Relaxed surfaces of KTe8Hf20H (P1)

Miller indices refer to the conventional cell with roughly a = 5.3 Å, b = 5.3 Å, c = 26.2 Å, alpha = 90.0°, beta = 95.8°, gamma = 90.0°. A slab's termination, or an adsorbate's site, needn't be the most stable one. Unless it was free, the lattice is the bulk crystal's, which may come from another functional.

A (001) slab (1 H, 20 Hf, 1 K and 8 Te atoms), relaxed in r2SCAN+rVV10 with the first 18 atoms held:
30
Lattice="5.2927 0 0 0.0021 5.2922 0 0 0 38.77" pbc="T T F"
Hf 5.284 2.643 12.32
Hf 2.639 5.289 12.314
Hf 2.638 2.643 13.821
Hf 5.285 5.289 13.821
Hf 2.639 5.289 15.534
Hf 5.285 2.642 15.571
Te 2.639 2.643 16.913
Te 5.285 5.288 16.913
K 2.631 0 19.37
Te 2.608 2.641 21.842
Te 5.276 5.266 21.834
Hf 5.252 2.616 23.176
Hf 2.634 5.289 23.218
Hf 2.598 2.647 24.902
Hf 0.013 5.233 24.92
H 3.469 1.778 26.426
Hf 2.633 5.237 26.437
Hf 0.01 2.615 26.453
Te 2.639 2.644 7.765
Te 5.284 5.288 7.765
Hf 5.286 2.642 9.081
Hf 2.637 5.29 9.079
Hf 2.639 2.644 10.843
Hf 5.284 5.288 10.843
Hf 0.016 5.234 27.934
Hf 2.609 2.641 27.962
Hf 5.261 2.616 29.69
Hf 2.635 5.282 29.692
Te 2.615 2.635 31.007
Te 5.277 5.266 31.008

A (010) slab (2 H, 40 Hf, 2 K and 16 Te atoms), relaxed in r2SCAN+rVV10 with the first 17 atoms held:
60
Lattice="5.2927 0 0 2.6626 26.196 0 0 0 27.0042" pbc="T T F"
Hf 2.655 5.561 11.284
Hf 2.655 8.534 11.283
H 3.504 19.153 13.072
Te 5.304 2.471 13.932
Hf 2.657 3.812 13.931
Hf 5.303 5.562 13.93
Hf 2.656 7.063 13.93
Hf 5.302 8.536 13.929
Hf 2.655 10.305 13.929
Te 5.301 11.604 13.927
Te 2.649 14.59 13.932
Hf 5.294 15.885 13.912
Hf 2.641 17.626 13.939
Hf 5.338 19.127 13.909
Hf 2.633 20.678 13.94
Hf 5.287 22.404 13.908
Te 2.642 23.737 13.932
H 3.914 19.139 7.806
Te 2.856 14.772 8.263
Te 2.881 23.526 8.324
Hf 5.535 15.849 8.793
Hf 5.76 19.155 8.825
Hf 5.574 22.371 8.81
Hf 3.078 17.599 8.89
Hf 3.104 20.659 8.931
Te 2.668 2.637 10.94
K 0.019 0.121 11.029
Te 2.67 11.429 10.955
Hf 5.164 17.499 11.207
Hf 5.203 20.808 11.25
Hf 5.298 7.054 11.286
Te 5.331 14.436 11.285
Hf 2.676 15.746 11.264
Hf 2.422 19.118 11.326
Hf 2.675 22.482 11.28
Te 5.319 23.88 11.293
Hf 5.314 3.969 11.416
Hf 5.315 10.237 11.413
Hf 5.334 17.662 16.43
Hf 5.322 20.619 16.442
Hf 5.632 7.118 16.465
Hf 2.684 15.944 16.461
Hf 2.683 22.238 16.467
Te 2.694 2.414 16.554
Hf 5.348 3.763 16.604
Hf 2.883 5.52 16.572
Hf 2.921 8.575 16.604
Hf 5.339 10.394 16.613
Te 2.676 11.67 16.571
Hf 2.679 19.148 16.576
K 2.689 26.115 16.838
Te 5.324 14.776 16.92
Te 5.326 23.546 16.918
Hf 4.934 5.58 18.924
Hf 4.954 8.536 18.982
Hf 2.442 3.902 19.053
Hf 2.471 10.249 19.073
Hf 2.293 7.046 19.207
Te 5.134 2.691 19.527
Te 5.152 11.384 19.594

A (010) slab (3 H, 60 Hf, 3 K and 24 Te atoms), relaxed in r2SCAN+rVV10 with the first 28 atoms held:
90
Lattice="5.2927 0 0 2.6626 26.196 0 0 0 32.2964" pbc="T T F"
Te 5.304 2.471 13.932
Hf 2.657 3.812 13.931
Hf 5.303 5.562 13.93
Hf 2.656 7.063 13.93
Hf 5.302 8.536 13.929
Hf 2.655 10.305 13.929
Te 5.301 11.604 13.927
Te 2.649 14.59 13.932
Hf 5.294 15.885 13.912
Hf 2.641 17.626 13.939
Hf 2.633 20.678 13.94
Te 2.642 23.737 13.932
Hf 5.342 17.656 16.529
Hf 2.667 19.143 16.531
Hf 5.34 20.661 16.526
K 0.005 0.015 16.583
Te 2.657 2.472 16.577
Hf 5.304 3.851 16.577
Hf 2.657 5.564 16.577
Hf 5.303 7.071 16.576
Hf 2.657 8.537 16.575
Hf 5.303 10.31 16.574
Te 2.657 11.605 16.575
Te 5.311 14.591 16.564
Hf 2.669 15.883 16.579
Hf 2.669 22.363 16.581
Te 5.31 23.747 16.557
H 3.506 19.156 18.364
H 3.95 19.145 7.755
Te 2.892 14.802 8.261
Te 2.904 23.542 8.323
Hf 5.573 15.881 8.783
Hf 5.799 19.18 8.765
Hf 5.6 22.385 8.807
Hf 3.114 17.633 8.876
Hf 3.145 20.666 8.874
Te 2.676 2.665 10.936
Te 2.678 11.406 10.919
K 0.015 0.114 11.037
Hf 5.335 7.052 11.234
Hf 5.205 17.54 11.192
Hf 5.214 20.791 11.236
Te 5.336 14.469 11.279
Hf 2.684 15.797 11.272
Hf 2.455 19.163 11.308
Hf 2.671 22.436 11.277
Te 5.31 23.873 11.307
Hf 5.328 3.982 11.407
Hf 2.692 5.589 11.392
Hf 2.693 8.53 11.414
Hf 5.328 10.248 11.403
H 3.505 19.152 13.054
Hf 5.334 19.113 13.889
Hf 5.287 22.432 13.915
Hf 5.337 19.05 19.064
Te 5.319 2.452 19.219
Hf 2.665 3.787 19.213
Hf 5.274 5.541 19.178
Hf 2.626 7.079 19.248
Hf 5.271 8.574 19.18
Hf 2.663 10.326 19.226
Te 5.319 11.643 19.232
Te 2.694 14.543 19.231
Hf 5.341 15.824 19.241
Hf 2.658 17.585 19.284
Hf 2.619 20.713 19.262
Hf 5.33 22.485 19.252
Te 2.685 23.786 19.264
Hf 5.49 17.64 21.582
Hf 5.48 20.622 21.565
Hf 5.635 7.071 21.707
Te 2.718 2.405 21.838
Hf 2.774 15.889 21.765
Hf 2.786 22.235 21.776
Hf 5.371 3.785 21.879
Hf 2.904 5.516 21.871
Hf 2.908 8.585 21.919
Hf 5.357 10.387 21.889
Te 2.697 11.682 21.875
Hf 2.826 19.146 21.971
Te 5.418 23.518 22.245
K 2.742 26.118 22.165
Te 5.408 14.8 22.28
Hf 4.953 5.579 24.217
Hf 4.981 8.526 24.217
Hf 2.468 3.892 24.34
Hf 2.499 10.255 24.371
Hf 2.304 7.033 24.506
Te 5.157 2.688 24.812
Te 5.174 11.358 24.902
